Relaxed structures from a DFT study of Zr on Al's site in Al2O3 (R-3c)

They can include metastable forms and reference structures, such as a clean host or a free molecule. Learned potentials proposed many of the starting structures, and made any amorphous part.

A periodic cell (Al75O114Zr, charge +1), relaxed in HSE06:
190
Lattice="4.7529 10.9763 -4.3267 7.1293 -9.6043 -4.3267 -11.8822 -1.372 -4.3267" pbc="T T T"
O -0.729 -1.485 -11.897
O 1.648 0.115 -11.905
O -0.916 1.373 -11.905
Al -0.003 -0.001 -11.058
Al 0.007 -2.743 -10.572
Al -2.377 1.372 -10.573
Al 2.376 1.372 -10.573
O -1.641 -5.367 -9.731
O -3.827 -4.115 -9.734
O 0.924 -4.116 -9.73
O -1.644 -2.854 -9.737
O 3.104 -2.855 -9.737
O -4.022 -1.261 -9.741
O 0.73 -1.258 -9.738
O 5.479 -1.259 -9.739
O -1.454 0 -9.739
O 3.297 0.001 -9.739
O -4.023 1.26 -9.733
O 0.728 1.26 -9.739
O 5.477 1.262 -9.738
O -1.649 2.855 -9.737
O 3.103 2.855 -9.739
O -3.83 4.109 -9.73
O 0.921 4.113 -9.738
O -1.65 5.374 -9.73
Al -4.759 -5.476 -8.883
Al 0.005 -5.481 -8.884
Al -2.373 -1.372 -8.9
Al 2.379 -1.373 -8.904
Al 7.128 -1.369 -8.9
Al -4.747 2.741 -8.89
Al -0.003 2.743 -8.904
Al 4.752 2.747 -8.904
Al -2.374 6.852 -8.884
Al -4.754 -8.222 -8.393
Al -2.375 -4.118 -8.412
Al 2.374 -4.114 -8.411
Al -4.737 0.003 -8.412
Al -0.004 -0.002 -8.418
Al 4.756 -0.002 -8.418
Al 9.506 0.003 -8.412
Al -2.374 4.117 -8.411
Al 2.376 4.12 -8.418
Al -4.762 8.227 -8.393
O -0.924 -9.606 -7.578
O -3.102 -8.345 -7.578
O -0.731 -6.754 -7.579
O -5.485 -6.748 -7.562
O -3.299 -5.487 -7.57
O 1.454 -5.488 -7.569
O -5.487 -4.233 -7.57
O -0.727 -4.231 -7.571
O 4.016 -4.222 -7.567
O -3.097 -2.637 -7.574
O 1.646 -2.632 -7.572
O 6.402 -2.628 -7.576
O -5.635 -1.401 -7.581
O -0.92 -1.372 -7.574
O 3.834 -1.379 -7.581
O 8.585 -1.363 -7.574
O -3.101 -0.114 -7.576
O 1.651 -0.116 -7.578
O 6.401 -0.111 -7.574
O -5.455 1.493 -7.564
O -0.735 1.485 -7.581
O 4.027 1.488 -7.578
O 8.78 1.486 -7.571
O -3.289 2.749 -7.567
O 1.45 2.744 -7.578
O 6.209 2.742 -7.572
O -5.477 4.003 -7.565
O -0.727 4.007 -7.572
O 4.029 4.01 -7.581
O 8.778 4.004 -7.569
O -7.851 5.598 -7.57
O -3.104 5.6 -7.569
O 1.648 5.599 -7.574
O -5.673 6.856 -7.562
O -0.925 6.861 -7.571
O -3.108 8.125 -7.579
Al 2.376 1.372 -6.785
Al -7.13 -6.864 -6.725
Al -2.377 -6.858 -6.731
Al 2.373 -6.858 -6.725
Al -4.735 -2.764 -6.73
Al -0.006 -2.748 -6.733
Al 4.757 -2.745 -6.736
Al 9.514 -2.718 -6.73
Al -7.068 1.426 -6.685
Al -2.38 1.369 -6.736
Al 7.135 1.37 -6.733
Al -4.75 5.49 -6.725
Al -0.001 5.495 -6.733
Al 4.751 5.492 -6.736
Al -2.374 9.603 -6.731
Al -2.389 -1.384 -6.262
Al 2.377 -1.392 -6.269
Al 7.145 -1.376 -6.262
Al -0.018 2.753 -6.27
Al 4.769 2.755 -6.27
Al 2.372 6.876 -6.262
Al 2.372 -9.598 -6.245
Al -4.756 -5.495 -6.245
Al 0 -5.488 -6.247
Al 4.728 -5.472 -6.245
Al -7.081 -1.383 -6.226
Al -9.522 2.792 -6.226
Al -4.727 2.757 -6.245
Al 7.127 6.831 -6.245
Al -2.377 6.86 -6.247
O 3.102 -8.118 -5.403
O 0.92 -6.86 -5.41
O 5.661 -6.855 -5.402
O -1.65 -5.602 -5.412
O 3.096 -5.598 -5.403
O 7.843 -5.59 -5.385
O -8.777 -4.018 -5.402
O -4.026 -4.01 -5.41
O 0.725 -4.006 -5.406
O 5.474 -4.006 -5.403
O -6.204 -2.756 -5.404
O -1.458 -2.747 -5.414
O 3.296 -2.743 -5.403
O -8.778 -1.47 -5.445
O -4.027 -1.489 -5.407
O 0.725 -1.49 -5.411
O 5.501 -1.507 -5.419
O -6.387 0.119 -5.385
O -1.68 0.106 -5.419
O 3.162 0.092 -5.45
O 0.874 1.331 -5.45
O -8.597 1.366 -5.445
O -3.83 1.378 -5.403
O 5.68 1.373 -5.411
O -6.391 2.641 -5.402
O -1.648 2.633 -5.403
O 3.091 2.693 -5.45
O -4.021 4.234 -5.403
O 0.723 4.233 -5.411
O 5.48 4.227 -5.403
O -1.457 5.491 -5.406
O 3.307 5.518 -5.419
O 5.484 6.744 -5.403
O 0.726 6.752 -5.414
O 3.1 8.348 -5.407
O 0.916 9.607 -5.41
Al 4.744 -8.231 -4.557
Al -2.379 -4.119 -4.573
Al 2.371 -4.12 -4.563
Al -0.083 -0.054 -4.593
Al -9.506 0 -4.555
Al -4.74 0 -4.557
Al 4.841 -0.044 -4.593
Al -2.377 4.123 -4.563
Al 2.37 4.215 -4.593
Al 4.745 8.221 -4.557
Al 2.376 -6.863 -4.084
Al -0.006 -2.759 -4.086
Al 4.747 -2.758 -4.086
Al -4.756 -2.745 -4.085
Al -7.121 1.367 -4.066
Al -2.386 1.384 -4.086
Al -0.011 5.5 -4.086
Al 4.767 5.49 -4.086
Zr 2.376 1.372 -3.932
O -0.773 -1.279 -3.254
O 4.023 -1.244 -3.253
O -0.713 1.254 -3.253
O 3.819 4.107 -3.253
O 1.654 5.425 -3.254
O 1.648 -5.387 -3.24
O -0.926 -4.118 -3.249
O 3.828 -4.119 -3.238
O -3.113 -2.86 -3.247
O 1.643 -2.882 -3.237
O -5.479 -1.26 -3.243
O 1.373 -0.167 -3.215
O -3.299 0.007 -3.243
O -5.478 1.264 -3.235
O 4.21 1.273 -3.215
O -3.106 2.86 -3.238
O 1.545 3.01 -3.215
O -0.942 4.134 -3.237
Al 2.391 -1.453 -2.358
Al -2.404 -1.378 -2.404
Al -0.078 2.771 -2.359
Al -0.034 -0.037 -1.899
O 0.919 -1.389 -1.058
O -1.661 -0.11 -1.077
O 0.739 1.477 -1.118

A periodic cell (Al75O114Zr, net moment 1 μB), relaxed in HSE06:
190
Lattice="4.7529 10.9763 -4.3267 7.1293 -9.6043 -4.3267 -11.8822 -1.372 -4.3267" pbc="T T T"
O -0.734 -1.487 -11.888
O 1.646 0.115 -11.902
O -0.916 1.374 -11.906
Al -0.002 -0.002 -11.057
Al 0.009 -2.743 -10.569
Al -2.375 1.373 -10.574
Al 2.376 1.372 -10.581
O -1.644 -5.366 -9.729
O -3.83 -4.108 -9.729
O 0.922 -4.118 -9.728
O -1.643 -2.853 -9.734
O 3.103 -2.856 -9.735
O -4.014 -1.259 -9.743
O 0.73 -1.258 -9.736
O 5.478 -1.258 -9.737
O -1.453 0 -9.74
O 3.297 0.001 -9.742
O -4.017 1.262 -9.733
O 0.727 1.261 -9.743
O 5.477 1.263 -9.738
O -1.649 2.858 -9.741
O 3.102 2.856 -9.745
O -3.829 4.111 -9.73
O 0.92 4.114 -9.741
O -1.651 5.377 -9.729
Al -4.761 -5.472 -8.879
Al 0.004 -5.487 -8.887
Al -2.371 -1.371 -8.895
Al 2.378 -1.37 -8.899
Al 7.125 -1.367 -8.894
Al -4.745 2.74 -8.889
Al -0.002 2.743 -8.905
Al 4.75 2.748 -8.902
Al -2.378 6.856 -8.886
Al -4.751 -8.22 -8.397
Al -2.373 -4.117 -8.411
Al 2.372 -4.112 -8.41
Al -4.742 -0.005 -8.41
Al 0 0.002 -8.414
Al 4.751 0.003 -8.415
Al 9.506 0.004 -8.411
Al -2.375 4.119 -8.411
Al 2.378 4.118 -8.418
Al -4.766 8.226 -8.4
O -0.925 -9.606 -7.578
O -3.102 -8.345 -7.58
O -0.73 -6.755 -7.581
O -5.487 -6.748 -7.559
O -3.297 -5.484 -7.567
O 1.455 -5.489 -7.571
O -5.484 -4.236 -7.567
O -0.724 -4.232 -7.572
O 4.013 -4.22 -7.565
O -3.089 -2.639 -7.569
O 1.646 -2.633 -7.573
O 6.399 -2.625 -7.572
O -5.608 -1.417 -7.584
O -0.918 -1.37 -7.573
O 3.834 -1.38 -7.586
O 8.581 -1.356 -7.57
O -3.099 -0.115 -7.574
O 1.656 -0.113 -7.586
O 6.399 -0.108 -7.574
O -5.447 1.495 -7.565
O -0.749 1.49 -7.6
O 4.027 1.492 -7.587
O 8.78 1.488 -7.572
O 1.446 2.747 -7.592
O 6.213 2.743 -7.574
O -3.288 2.751 -7.567
O -5.476 4.005 -7.565
O -0.73 4.01 -7.574
O 4.039 4.021 -7.6
O 8.778 4.005 -7.571
O -7.849 5.598 -7.566
O -3.105 5.599 -7.568
O 1.647 5.597 -7.574
O -5.672 6.854 -7.554
O -0.927 6.859 -7.57
O -3.109 8.121 -7.573
Al 2.375 1.385 -6.755
Al -7.132 -6.862 -6.726
Al -2.377 -6.859 -6.733
Al 2.374 -6.859 -6.727
Al -4.731 -2.763 -6.729
Al -0.002 -2.748 -6.729
Al 4.752 -2.738 -6.731
Al 9.511 -2.712 -6.73
Al -7.078 1.397 -6.71
Al -2.378 1.368 -6.734
Al 7.134 1.371 -6.729
Al -4.75 5.488 -6.723
Al -0.003 5.492 -6.73
Al 4.752 5.492 -6.737
Al -2.377 9.603 -6.732
Al -2.382 -1.38 -6.253
Al 2.378 -1.377 -6.263
Al 7.135 -1.37 -6.252
Al -0.019 2.746 -6.273
Al 4.77 2.758 -6.267
Al 2.37 6.873 -6.258
Al 2.369 -9.597 -6.245
Al -4.757 -5.494 -6.245
Al 0 -5.49 -6.248
Al 4.729 -5.468 -6.246
Al -7.09 -1.375 -6.233
Al -9.527 2.793 -6.231
Al -4.734 2.752 -6.247
Al 7.125 6.838 -6.246
Al -2.379 6.862 -6.247
O 3.157 0.095 -5.461
O 0.83 1.313 -5.505
O 3.117 2.73 -5.494
O 3.104 -8.118 -5.403
O 0.922 -6.861 -5.414
O 5.659 -6.851 -5.401
O -1.652 -5.601 -5.416
O 3.096 -5.597 -5.404
O 7.838 -5.581 -5.369
O -8.779 -4.02 -5.402
O -4.027 -4.011 -5.408
O 0.724 -4.013 -5.406
O 5.473 -4 -5.402
O -6.203 -2.753 -5.401
O -1.46 -2.754 -5.417
O 3.293 -2.743 -5.405
O -8.779 -1.489 -5.42
O -4.021 -1.491 -5.399
O 0.72 -1.503 -5.417
O 5.491 -1.494 -5.413
O -6.378 0.116 -5.369
O -1.675 0.105 -5.412
O -8.595 1.365 -5.445
O -3.829 1.377 -5.403
O 5.69 1.375 -5.415
O -6.395 2.636 -5.408
O -1.653 2.637 -5.407
O -4.023 4.232 -5.403
O 0.719 4.236 -5.415
O 5.489 4.233 -5.407
O -1.46 5.493 -5.404
O 3.307 5.519 -5.419
O 5.483 6.743 -5.401
O 0.721 6.755 -5.414
O 3.093 8.343 -5.398
O 0.913 9.609 -5.408
Al 4.748 -8.232 -4.56
Al -2.379 -4.12 -4.571
Al 2.369 -4.117 -4.561
Al -9.507 -0.006 -4.571
Al -4.738 -0.001 -4.554
Al -0.049 -0.046 -4.578
Al 4.808 -0.017 -4.567
Al -2.379 4.122 -4.562
Al 2.375 4.196 -4.598
Al 4.742 8.217 -4.551
Al 2.376 -6.863 -4.085
Al -0.008 -2.752 -4.081
Al -4.76 -2.746 -4.085
Al 4.747 -2.749 -4.084
Al -7.12 1.363 -4.08
Al -2.379 1.378 -4.088
Al -0.006 5.501 -4.082
Al 4.766 5.487 -4.086
Zr 2.326 1.407 -3.937
O -0.809 -1.298 -3.256
O -0.719 1.26 -3.25
O 3.824 4.111 -3.254
O 1.657 5.45 -3.258
O 1.65 -5.39 -3.241
O -0.928 -4.119 -3.249
O 3.831 -4.121 -3.241
O -3.121 -2.867 -3.242
O 1.642 -2.895 -3.234
O -5.479 -1.263 -3.238
O 4.028 -1.263 -3.245
O 1.317 -0.24 -3.197
O -3.305 0.009 -3.239
O 4.263 1.236 -3.193
O -5.479 1.266 -3.233
O -3.106 2.859 -3.24
O 1.525 3.071 -3.191
O -0.949 4.14 -3.234
Al -2.412 -1.381 -2.402
Al 2.386 -1.431 -2.373
Al -0.076 2.773 -2.36
Al -0.024 -0.054 -1.91
O -1.66 -0.112 -1.076
O 0.734 1.478 -1.117
O 0.908 -1.401 -1.032

A periodic cell (Al75O114Zr, charge -1, net moment 2 μB), relaxed in HSE06:
190
Lattice="4.7529 10.9763 -4.3267 7.1293 -9.6043 -4.3267 -11.8822 -1.372 -4.3267" pbc="T T T"
O -0.737 -1.483 -11.887
O 1.648 0.115 -11.904
O -0.918 1.376 -11.906
Al -0.002 0.001 -11.06
Al 0.01 -2.742 -10.572
Al -2.375 1.374 -10.576
Al 2.376 1.372 -10.585
O -1.646 -5.362 -9.725
O -3.83 -4.099 -9.719
O 0.921 -4.119 -9.729
O 3.1 -2.858 -9.742
O -1.641 -2.849 -9.734
O -4.01 -1.257 -9.745
O 0.729 -1.26 -9.742
O 5.478 -1.258 -9.742
O -1.453 0 -9.742
O 3.297 -0.001 -9.75
O -4.015 1.264 -9.733
O 0.726 1.26 -9.75
O 5.478 1.262 -9.742
O -1.65 2.86 -9.742
O 3.104 2.856 -9.75
O -3.831 4.114 -9.732
O 0.92 4.113 -9.741
O -1.653 5.378 -9.729
Al -4.76 -5.47 -8.877
Al 0.002 -5.491 -8.89
Al -2.372 -1.369 -8.891
Al 2.378 -1.37 -8.902
Al 7.123 -1.369 -8.891
Al -4.748 2.74 -8.889
Al 0 2.741 -8.902
Al 4.75 2.745 -8.902
Al -2.381 6.859 -8.89
Al -4.75 -8.216 -8.413
Al -2.37 -4.119 -8.411
Al 2.372 -4.115 -8.413
Al -4.751 -0.01 -8.403
Al 0.002 0.004 -8.415
Al 4.748 0 -8.415
Al 9.504 0.007 -8.411
Al -2.374 4.119 -8.413
Al 2.378 4.112 -8.415
Al -4.77 8.227 -8.413
O -0.924 -9.606 -7.577
O -3.102 -8.345 -7.577
O -0.727 -6.755 -7.579
O -5.489 -6.75 -7.554
O -3.294 -5.481 -7.56
O 1.456 -5.49 -7.572
O -5.48 -4.242 -7.564
O -0.722 -4.232 -7.572
O 4.01 -4.222 -7.568
O -3.077 -2.641 -7.565
O 1.643 -2.638 -7.577
O 6.399 -2.625 -7.573
O -5.576 -1.439 -7.585
O -0.916 -1.37 -7.575
O 3.837 -1.398 -7.612
O 8.578 -1.344 -7.566
O -3.098 -0.114 -7.573
O 1.654 -0.119 -7.601
O 6.396 -0.108 -7.575
O -5.441 1.503 -7.563
O -0.754 1.491 -7.611
O 4.028 1.492 -7.602
O 8.778 1.492 -7.572
O 1.445 2.743 -7.601
O 6.215 2.743 -7.577
O -3.286 2.754 -7.568
O -5.477 4.009 -7.57
O -0.731 4.012 -7.577
O 4.044 4.023 -7.611
O 8.778 4.006 -7.572
O -7.846 5.608 -7.564
O -3.107 5.6 -7.572
O 1.647 5.593 -7.575
O -5.67 6.854 -7.554
O -0.929 6.857 -7.572
O -3.111 8.122 -7.58
O -7.528 -0.141 -7.506
Al -7.133 -6.861 -6.727
Al -2.376 -6.86 -6.733
Al 2.376 -6.858 -6.727
Al -4.719 -2.771 -6.729
Al -0.002 -2.748 -6.725
Al 4.752 -2.74 -6.734
Al 9.511 -2.701 -6.729
Al -7.1 1.4 -6.724
Al -2.374 1.37 -6.734
Al 2.376 1.372 -6.735
Al 7.132 1.372 -6.725
Al -4.752 5.487 -6.727
Al -0.003 5.491 -6.725
Al 4.749 5.486 -6.734
Al -2.378 9.603 -6.733
Al 2.377 -1.386 -6.269
Al -0.013 2.75 -6.269
Al 4.763 2.752 -6.269
Al 2.369 -9.596 -6.245
Al -4.757 -5.498 -6.245
Al 0 -5.491 -6.249
Al 4.742 -5.476 -6.25
Al -7.069 -1.371 -6.24
Al -2.374 -1.377 -6.247
Al 7.131 -1.367 -6.247
Al -4.738 2.747 -6.25
Al -9.538 2.796 -6.239
Al 7.123 6.845 -6.25
Al -2.379 6.861 -6.249
Al 2.37 6.86 -6.247
O 3.182 0.051 -5.524
O 0.83 1.334 -5.523
O 3.116 2.73 -5.524
O 3.106 -8.119 -5.403
O 0.924 -6.862 -5.415
O 5.665 -6.854 -5.407
O -1.651 -5.602 -5.415
O 3.101 -5.6 -5.406
O -8.78 -4.014 -5.407
O -4.025 -4.015 -5.407
O 0.725 -4.016 -5.406
O 5.475 -4.002 -5.403
O -6.198 -2.754 -5.398
O -1.461 -2.76 -5.418
O 3.293 -2.755 -5.412
O -8.779 -1.478 -5.435
O -4.012 -1.494 -5.392
O 0.718 -1.504 -5.42
O 5.491 -1.496 -5.413
O -1.665 0.108 -5.413
O -8.59 1.37 -5.434
O -3.828 1.374 -5.403
O 5.696 1.374 -5.42
O -6.393 2.636 -5.407
O -1.657 2.64 -5.412
O -4.025 4.23 -5.406
O 0.714 4.246 -5.42
O 5.49 4.23 -5.412
O -1.464 5.496 -5.407
O 3.301 5.503 -5.413
O 5.479 6.743 -5.403
O 0.716 6.76 -5.418
O 3.087 8.337 -5.392
O 0.91 9.609 -5.407
O 7.838 -5.57 -5.346
O -6.367 0.112 -5.347
Al 4.753 -8.229 -4.563
Al -2.377 -4.123 -4.565
Al 2.37 -4.119 -4.562
Al -9.507 0 -4.574
Al -4.735 -0.004 -4.55
Al -0.017 -0.018 -4.573
Al 4.776 -0.005 -4.573
Al -2.377 4.123 -4.562
Al 2.368 4.138 -4.572
Al 4.74 8.218 -4.55
Al 2.376 -6.864 -4.086
Al -4.759 -2.749 -4.084
Al -0.011 -2.742 -4.076
Al 4.751 -2.747 -4.089
Al -7.118 1.361 -4.086
Al -2.379 1.374 -4.089
Al 0.007 5.496 -4.076
Al 4.755 5.489 -4.089
Zr 2.377 1.372 -3.918
O -0.835 -1.312 -3.259
O 1.656 5.495 -3.259
O 1.65 -5.392 -3.242
O -0.928 -4.121 -3.246
O 3.833 -4.122 -3.243
O -3.126 -2.875 -3.239
O 1.644 -2.9 -3.237
O -5.478 -1.268 -3.233
O 4.04 -1.275 -3.245
O 1.264 -0.269 -3.18
O -3.311 0.006 -3.238
O -5.478 1.267 -3.227
O -0.748 1.255 -3.245
O -3.111 2.857 -3.243
O 1.509 3.155 -3.178
O -0.958 4.141 -3.236
O 3.836 4.136 -3.245
Al -2.417 -1.388 -2.402
Al 2.385 -1.411 -2.398
Al -0.04 2.756 -2.397
Al -0.03 -0.053 -1.913
O -1.664 -0.116 -1.072
O 0.731 1.481 -1.106
O 0.904 -1.403 -1.02

A periodic cell (Al75O114Zr, charge +1), relaxed in DD-r2SCAN (32.2% exact exchange):
190
Lattice="4.7188 10.8976 -4.2966 7.0782 -9.5354 -4.2966 -11.797 -1.3622 -4.2966" pbc="T T T"
O -0.724 -1.474 -11.815
O 1.636 0.113 -11.824
O -0.908 1.362 -11.824
Al -0.003 -0.002 -10.981
Al 0.007 -2.724 -10.499
Al -2.359 1.362 -10.501
Al 2.359 1.362 -10.501
O -1.629 -5.329 -9.664
O -3.8 -4.085 -9.667
O 0.916 -4.087 -9.663
O -1.632 -2.833 -9.67
O 3.082 -2.834 -9.67
O -3.992 -1.253 -9.674
O 5.44 -1.25 -9.672
O 0.725 -1.25 -9.671
O -1.444 0 -9.672
O 3.272 0.001 -9.672
O -3.993 1.251 -9.666
O 0.724 1.251 -9.672
O 5.437 1.253 -9.671
O -1.636 2.833 -9.67
O 3.081 2.834 -9.672
O -3.803 4.079 -9.663
O 0.914 4.083 -9.671
O -1.638 5.336 -9.663
Al -4.726 -5.437 -8.821
Al 0.005 -5.442 -8.822
Al -2.356 -1.363 -8.838
Al 2.362 -1.364 -8.841
Al 7.076 -1.359 -8.838
Al -4.713 2.721 -8.828
Al -0.003 2.723 -8.841
Al 4.718 2.727 -8.841
Al -2.357 6.803 -8.822
Al -2.358 -4.088 -8.355
Al 2.356 -4.085 -8.354
Al -4.703 0.003 -8.355
Al -0.004 -0.002 -8.361
Al 4.721 -0.002 -8.361
Al 9.437 0.003 -8.355
Al -2.357 4.088 -8.354
Al 2.359 4.09 -8.361
Al -4.72 -8.162 -8.337
Al -4.729 8.167 -8.337
O -0.917 -9.537 -7.527
O -3.08 -8.285 -7.527
O -5.447 -6.7 -7.51
O -0.726 -6.707 -7.528
O -3.275 -5.448 -7.518
O 1.444 -5.449 -7.517
O -5.448 -4.202 -7.518
O -0.722 -4.201 -7.519
O 3.986 -4.191 -7.515
O -3.074 -2.62 -7.522
O 1.634 -2.614 -7.52
O 6.355 -2.609 -7.524
O -5.592 -1.393 -7.529
O -0.913 -1.362 -7.522
O 3.807 -1.369 -7.528
O 8.523 -1.352 -7.522
O -3.079 -0.113 -7.524
O 1.639 -0.115 -7.525
O 6.354 -0.109 -7.522
O -5.415 1.481 -7.512
O -0.73 1.473 -7.529
O 3.998 1.477 -7.525
O 8.717 1.475 -7.519
O -3.264 2.729 -7.515
O 1.44 2.724 -7.525
O 6.165 2.722 -7.52
O -5.438 3.975 -7.513
O -0.722 3.978 -7.52
O 4 3.981 -7.529
O 8.715 3.975 -7.517
O -7.795 5.556 -7.518
O -3.082 5.559 -7.517
O 1.635 5.557 -7.522
O -5.632 6.806 -7.51
O -0.918 6.812 -7.519
O -3.086 8.068 -7.528
Al -7.079 -6.815 -6.678
Al -2.36 -6.809 -6.684
Al 2.356 -6.809 -6.678
Al -4.7 -2.745 -6.683
Al -0.006 -2.729 -6.687
Al 4.722 -2.725 -6.689
Al 9.445 -2.698 -6.683
Al -2.362 1.359 -6.689
Al 2.359 1.362 -6.735
Al 7.084 1.36 -6.687
Al -4.716 5.45 -6.678
Al -0.002 5.455 -6.687
Al 4.717 5.452 -6.689
Al -2.358 9.534 -6.684
Al -7.015 1.416 -6.639
Al 2.354 -9.53 -6.203
Al -4.722 -5.456 -6.203
Al -0.001 -5.45 -6.205
Al 4.694 -5.432 -6.203
Al -7.028 -1.373 -6.185
Al -2.371 -1.374 -6.22
Al 2.36 -1.381 -6.227
Al 7.093 -1.366 -6.22
Al -4.693 2.737 -6.203
Al -0.018 2.732 -6.227
Al 4.734 2.735 -6.227
Al -9.455 2.773 -6.185
Al -2.36 6.811 -6.205
Al 2.354 6.826 -6.22
Al 7.075 6.781 -6.203
O 3.08 -8.061 -5.366
O 0.912 -6.811 -5.373
O 5.62 -6.806 -5.365
O -1.638 -5.562 -5.375
O 3.074 -5.558 -5.366
O -8.714 -3.99 -5.365
O -3.997 -3.982 -5.373
O 0.72 -3.979 -5.369
O 5.435 -3.978 -5.366
O -6.161 -2.736 -5.367
O -1.449 -2.728 -5.378
O 3.272 -2.724 -5.366
O -8.716 -1.458 -5.412
O -3.998 -1.478 -5.37
O 0.719 -1.481 -5.375
O 5.462 -1.496 -5.382
O -1.668 0.104 -5.382
O 3.141 0.091 -5.411
O 0.867 1.32 -5.411
O -8.537 1.354 -5.412
O -3.803 1.368 -5.366
O 5.64 1.363 -5.375
O -6.345 2.622 -5.365
O -1.636 2.614 -5.366
O 3.069 2.675 -5.411
O -3.991 4.202 -5.366
O 0.717 4.203 -5.375
O 5.441 4.195 -5.366
O -1.448 5.452 -5.369
O 3.283 5.478 -5.382
O 0.721 6.705 -5.378
O 5.445 6.696 -5.366
O 3.078 8.287 -5.37
O 0.909 9.538 -5.373
O 7.786 -5.549 -5.347
O -6.34 0.117 -5.347
Al -0.082 -0.056 -4.562
Al 4.807 -0.043 -4.562
Al 2.352 4.185 -4.562
Al 4.71 -8.172 -4.525
Al -2.362 -4.09 -4.541
Al 2.353 -4.091 -4.531
Al -9.438 0 -4.523
Al -4.705 -0.001 -4.525
Al -2.36 4.093 -4.531
Al 4.711 8.161 -4.525
Al 2.358 -6.814 -4.057
Al -4.722 -2.726 -4.058
Al -0.006 -2.741 -4.059
Al 4.712 -2.738 -4.059
Al -2.369 1.374 -4.059
Al -0.011 5.462 -4.059
Al 4.733 5.45 -4.059
Al -7.069 1.357 -4.04
Zr 2.359 1.362 -3.895
O 1.636 -5.35 -3.218
O -0.919 -4.089 -3.227
O 3.801 -4.09 -3.216
O 1.63 -2.863 -3.215
O -3.092 -2.84 -3.225
O -5.44 -1.252 -3.221
O -0.77 -1.273 -3.232
O 3.993 -1.236 -3.232
O 1.359 -0.174 -3.195
O -3.275 0.007 -3.221
O -0.708 1.246 -3.232
O -5.439 1.255 -3.213
O 4.189 1.264 -3.195
O -3.084 2.839 -3.216
O 1.529 2.996 -3.195
O -0.936 4.105 -3.215
O 3.792 4.076 -3.232
O 1.642 5.389 -3.232
Al -2.387 -1.369 -2.387
Al 2.373 -1.445 -2.343
Al -0.079 2.753 -2.343
Al -0.035 -0.039 -1.888
O 0.911 -1.38 -1.051
O -1.649 -0.108 -1.071
O 0.736 1.465 -1.115
